Relaxed structures: I41/amd Sn(100) on I4/mcm Ta2Ni(101)

4 cells of Sn(100) on 3 of Ta2Ni(101), with [001] along [010]; the film is strained by +0.7% and −3.2% in the plane and +1.0% along its normal. The learned potential PET-MAD placed the film on the substrate, for up to three pairs of terminations. DFT then relaxed up to 6 Å on each side of the interface, with the rest of the substrate held and the rest of the film rigid, and the same atoms of each slab alone.

The strained slab of I41/amd Sn(100) alone (Sn32), relaxed in r2SCAN+rVV10:
32
Lattice="-3.8143 4.8455 0 -7.3262 -9.691 0 0 0 21.6" pbc="T T F"
Sn -6.759 -7.835 6.532
Sn -4.505 -5.947 6.522
Sn -8.664 -5.411 6.535
Sn -6.414 -3.525 6.527
Sn -4.048 -1.778 6.529
Sn -1.794 0.109 6.525
Sn -5.954 0.643 6.535
Sn -3.702 2.532 6.523
Sn -7.812 -6.478 9.306
Sn -5.323 -4.894 9.294
Sn -9.721 -4.057 9.303
Sn -3.197 -2.846 9.3
Sn -7.234 -2.471 9.301
Sn -5.102 -0.425 9.306
Sn -2.616 1.165 9.297
Sn -4.522 3.586 9.297
Sn -6.623 -7.992 12.269
Sn -4.606 -5.803 12.271
Sn -8.53 -5.569 12.269
Sn -6.513 -3.381 12.271
Sn -3.914 -1.935 12.269
Sn -1.896 0.253 12.271
Sn -5.821 0.488 12.269
Sn -3.804 2.676 12.271
Sn -7.823 -6.479 15.078
Sn -5.354 -4.866 15.074
Sn -9.73 -4.056 15.078
Sn -3.206 -2.845 15.078
Sn -7.261 -2.443 15.074
Sn -5.113 -0.422 15.078
Sn -2.645 1.191 15.074
Sn -4.552 3.614 15.074

The interface (Ni21Sn32Ta42), relaxed in r2SCAN+rVV10:
95
Lattice="-3.8143 4.8455 0 -7.3262 -9.691 0 0 0 38.4" pbc="T T F"
Ta -7.13 -6.867 7.59
Ta -5.959 -2.022 7.59
Ta -4.789 2.824 7.59
Ta -7.245 -4.344 8.552
Ta -6.074 0.502 8.552
Ta -1.089 0.502 8.552
Ni -9.667 -3.663 8.793
Ni -4.682 -3.663 8.793
Ni -3.511 1.183 8.793
Ta -9.558 -6.218 9.047
Ta -8.387 -1.372 9.047
Ta -3.402 -1.372 9.047
Ta -7.158 -6.847 10.385
Ta -5.987 -2.002 10.385
Ta -4.817 2.844 10.385
Ni -10.838 -4.621 10.684
Ni -5.853 -4.621 10.684
Ni -4.683 0.225 10.684
Ta -8.358 -3.896 11.064
Ta -3.373 -3.896 11.064
Ta -2.203 0.95 11.064
Ta -9.529 -6.257 12.26
Ta -8.358 -1.412 12.26
Ta -3.373 -1.412 12.26
Ni -7.036 -5.535 12.595
Ni -5.866 -0.69 12.595
Ni -0.881 -0.69 12.595
Ta -6.934 -8.135 12.933
Ta -5.764 -3.289 12.933
Ta -4.593 1.556 12.933
Ta -8.323 -3.875 14.142
Ta -3.338 -3.875 14.142
Ta -2.167 0.97 14.142
Ni -8.214 -6.466 14.489
Ni -7.043 -1.62 14.489
Ni -2.058 -1.62 14.489
Ta -5.704 -5.742 14.849
Ta -3.37 3.926 14.848
Ta -4.54 -0.9 14.855
Ta -6.863 -8.102 15.997
Ta -5.704 -3.228 16.036
Ta -4.544 1.607 16.039
Ni -8.204 -2.526 16.387
Ni -3.231 -2.523 16.42
Ni -2.04 2.297 16.395
Ta -8.088 -5.129 16.709
Ta -6.942 -0.254 16.781
Ta -1.943 -0.283 16.769
Ta -5.661 -5.676 17.944
Ta -3.335 3.966 17.944
Ta -4.504 -0.817 17.971
Ni -9.353 -3.457 18.266
Ni -3.206 1.373 18.3
Ni -4.421 -3.411 18.357
Ta -7.975 -7.705 18.56
Ta -6.886 -2.686 18.575
Ta -5.682 2.114 18.612
Ta -8.056 -5.131 19.55
Ta -1.872 -0.273 19.809
Ta -6.983 -0.16 19.778
Ni -10.437 -4.424 20.278
Ni -4.377 0.534 20.296
Ni -5.741 -4.337 20.377
Sn -2.775 2.658 20.517
Sn -5.614 -6.927 20.551
Sn -4.692 -2.001 20.597
Sn -5.809 2.078 21.774
Sn -7.75 -3.919 22.121
Sn -4.273 -4.574 22.525
Sn -0.327 -0.058 22.474
Sn -3.288 0.384 22.601
Sn -2.86 2.932 24.613
Sn -8.096 -4.637 24.949
Sn -6.146 -6.961 24.97
Sn -5.4 -3.283 24.982
Sn -5.418 1.483 25.009
Sn -7.204 -0.936 25.081
Sn -3.469 -1.033 25.16
Sn -0.926 0.654 25.301
Sn -6.747 -6.239 28.013
Sn -4.73 -4.051 28.015
Sn -8.654 -3.816 28.013
Sn -2.13 -2.605 28.013
Sn -6.637 -1.628 28.015
Sn -4.037 -0.182 28.013
Sn -2.02 2.006 28.015
Sn -3.927 4.429 28.015
Sn -6.039 -7.149 30.822
Sn -7.947 -4.726 30.822
Sn -5.478 -3.113 30.818
Sn -3.33 -1.092 30.822
Sn -7.385 -0.691 30.818
Sn -0.861 0.521 30.818
Sn -5.237 1.331 30.822
Sn -2.768 2.944 30.818

The interface (Ni21Sn32Ta42), relaxed in r2SCAN+rVV10:
95
Lattice="-3.8143 4.8455 0 -7.3262 -9.691 0 0 0 38.4" pbc="T T F"
Ni -9.597 -3.509 7.656
Ni -4.612 -3.509 7.656
Ni -3.441 1.337 7.656
Ta -9.529 -6.194 8.154
Ta -8.358 -1.349 8.154
Ta -3.373 -1.349 8.154
Ta -7.114 -6.888 9.202
Ta -5.944 -2.042 9.202
Ta -4.773 2.803 9.202
Ni -10.839 -4.608 9.439
Ni -5.854 -4.608 9.439
Ni -4.683 0.237 9.439
Ta -8.281 -3.893 9.7
Ta -3.296 -3.893 9.7
Ta -2.126 0.952 9.7
Ta -9.518 -6.248 11.027
Ta -8.347 -1.403 11.027
Ta -3.362 -1.403 11.027
Ni -7.033 -5.525 11.347
Ni -5.862 -0.679 11.347
Ni -0.877 -0.679 11.347
Ta -6.926 -8.139 11.715
Ta -5.756 -3.293 11.715
Ta -4.585 1.552 11.715
Ta -8.323 -3.875 12.897
Ta -3.338 -3.875 12.897
Ta -2.167 0.97 12.897
Ni -8.214 -6.466 13.243
Ni -7.043 -1.62 13.243
Ni -2.058 -1.62 13.243
Ta -5.721 -5.752 13.589
Ta -4.551 -0.906 13.589
Ta -3.38 3.94 13.589
Ta -6.892 -8.102 14.798
Ta -5.721 -3.256 14.798
Ta -4.551 1.589 14.798
Ni -8.201 -2.542 15.143
Ni -3.213 -2.532 15.143
Ni -2.049 2.309 15.154
Ta -8.107 -5.119 15.487
Ta -6.926 -0.269 15.496
Ta -1.947 -0.271 15.501
Ta -5.665 -5.706 16.643
Ta -4.497 -0.853 16.679
Ta -3.33 4.005 16.682
Ni -4.371 -3.464 17.026
Ni -3.219 1.383 17.05
Ni -9.368 -3.459 17.059
Ta -8.056 -7.606 17.421
Ta -6.888 -2.717 17.39
Ta -5.717 2.119 17.417
Ta -8.036 -5.106 18.6
Ta -6.873 -0.246 18.674
Ta -1.924 -0.244 18.712
Ni -5.585 -4.379 18.857
Ni -4.423 0.455 18.945
Ni -10.557 -4.358 18.994
Ta -5.475 -6.91 19.214
Ta -4.307 -2.103 19.19
Ta -3.135 2.774 19.165
Ta -6.917 -2.885 20.344
Ta -8.005 -7.493 20.4
Ta -5.766 2.075 20.388
Sn -4.465 -4.35 21.168
Sn -8.923 -4.828 21.257
Sn -3.16 0.817 21.276
Sn -0.556 -0.54 21.445
Sn -5.538 -0.706 21.595
Sn -5.669 -6.843 22.17
Sn -6.678 -3.297 23.249
Sn -2.318 -2.53 23.268
Sn -8.644 -7.25 23.356
Sn -5.725 -0.742 24.856
Sn -8.795 -1.802 25.069
Sn -2.68 -0.209 25.089
Sn -3.881 2.505 25.072
Sn -4.308 -3.577 25.166
Sn -6.993 -9.043 25.27
Sn -7.776 -5.079 25.289
Sn -8.136 -7.587 28.092
Sn -5.537 -6.141 28.09
Sn -10.043 -5.164 28.092
Sn -3.52 -3.952 28.092
Sn -7.444 -3.718 28.09
Sn -5.427 -1.53 28.092
Sn -2.828 -0.084 28.09
Sn -4.735 2.339 28.09
Sn -6.977 -9.072 30.895
Sn -8.884 -6.649 30.895
Sn -6.737 -4.628 30.898
Sn -4.268 -3.015 30.895
Sn -8.644 -2.205 30.898
Sn -2.12 -0.994 30.898
Sn -6.175 -0.592 30.895
Sn -4.027 1.429 30.898
